Relaxed structures: Fm-3m Pt(110) on Pm-3m MgAg(110)

4 cells of Pt(110) on 3 of MgAg(110), with [1-10] along [1-11]; the film is strained by +2.3% and +2.3% in the plane and −2.2% along its normal. The learned potential PET-MAD placed the film on the substrate, for up to three pairs of terminations. DFT then relaxed up to 6 Å on each side of the interface, with the rest of the substrate held and the rest of the film rigid, and the same atoms of each slab alone.

The interface (Ag15Mg15Pt36), relaxed in r2SCAN+rVV10:
66
Lattice="3.2858 4.6468 0 -6.5716 4.6468 0 0 0 35.84" pbc="T T F"
Mg 0.001 0.001 6.91
Mg -3.285 4.648 6.91
Mg 0.001 4.648 6.91
Ag -1.642 2.325 7.127
Ag 1.644 2.325 7.127
Ag -1.642 6.972 7.127
Mg 0.001 2.321 9.342
Ag -4.929 4.645 9.267
Ag -1.643 4.645 9.267
Ag 1.643 4.645 9.267
Mg -3.285 6.968 9.342
Mg 0.001 6.968 9.342
Mg 0 0 11.606
Ag -1.643 2.323 11.606
Ag 1.643 2.323 11.606
Mg -3.286 4.647 11.606
Mg 0 4.647 11.606
Ag -1.643 6.97 11.606
Mg 0.155 2.447 13.832
Mg -0.116 6.855 13.897
Ag 1.862 4.699 13.994
Mg -3.4 6.876 13.963
Ag -5.006 4.535 14.128
Ag -1.861 4.541 14.063
Ag -1.437 2.175 15.844
Ag -1.927 6.653 16.139
Mg -0.034 4.765 16.151
Ag 2.28 3.478 16.662
Mg -3.064 3.896 16.865
Mg -5.809 5.72 16.917
Pt -0.387 3.355 18.214
Pt 1.293 5.746 18.251
Pt -3.582 5.927 18.317
Pt -1.967 8.185 18.337
Pt -1.123 5.774 19.544
Pt 0.496 1.155 19.641
Pt -2.799 3.478 19.567
Pt 2.09 3.514 19.621
Pt -0.348 3.485 20.965
Pt -3.605 5.807 21
Pt 1.3 5.819 20.979
Pt -1.966 8.123 21.009
Pt 0.481 1.168 22.345
Pt -2.789 3.481 22.327
Pt 2.124 3.489 22.327
Pt -1.155 5.806 22.31
Pt -0.337 3.485 23.699
Pt -3.623 5.808 23.699
Pt 1.305 5.808 23.699
Pt -1.98 8.131 23.699
Pt 0.486 1.163 25.029
Pt -2.8 3.487 25.029
Pt 2.129 3.487 25.029
Pt -1.157 5.81 25.029
Pt -0.333 3.488 26.361
Pt -3.618 5.811 26.361
Pt 1.31 5.811 26.361
Pt -1.976 8.135 26.361
Pt 0.495 1.162 27.874
Pt -2.791 3.485 27.874
Pt 2.138 3.485 27.874
Pt -1.148 5.809 27.874
Pt -0.324 3.486 28.968
Pt -3.61 5.81 28.968
Pt 1.319 5.81 28.968
Pt -1.967 8.133 28.968

The strained slab of Fm-3m Pt(110) alone (Pt36), relaxed in r2SCAN+rVV10:
36
Lattice="3.2858 4.6468 0 -6.5716 4.6468 0 0 0 24" pbc="T T F"
Pt -0.245 3.575 6.736
Pt -3.529 5.902 6.736
Pt 1.4 5.902 6.736
Pt -1.888 8.222 6.736
Pt 0.556 1.228 7.828
Pt -2.733 3.554 7.828
Pt 2.196 3.554 7.827
Pt -1.087 5.875 7.827
Pt -0.335 3.481 9.346
Pt -3.621 5.804 9.346
Pt 1.308 5.804 9.346
Pt -1.978 8.128 9.346
Pt 0.472 1.145 10.636
Pt -2.813 3.468 10.636
Pt 2.116 3.468 10.635
Pt -1.171 5.792 10.636
Pt -0.347 3.475 12.014
Pt -3.632 5.799 12.014
Pt 1.296 5.799 12.014
Pt -1.99 8.122 12.014
Pt 0.477 1.154 13.344
Pt -2.809 3.477 13.344
Pt 2.12 3.477 13.344
Pt -1.166 5.801 13.344
Pt -0.342 3.479 14.676
Pt -3.628 5.802 14.676
Pt 1.301 5.802 14.676
Pt -1.985 8.126 14.676
Pt 0.486 1.153 16.189
Pt -2.8 3.476 16.189
Pt 2.129 3.476 16.189
Pt -1.157 5.8 16.189
Pt -0.333 3.477 17.283
Pt -3.619 5.801 17.283
Pt 1.31 5.801 17.283
Pt -1.976 8.124 17.283
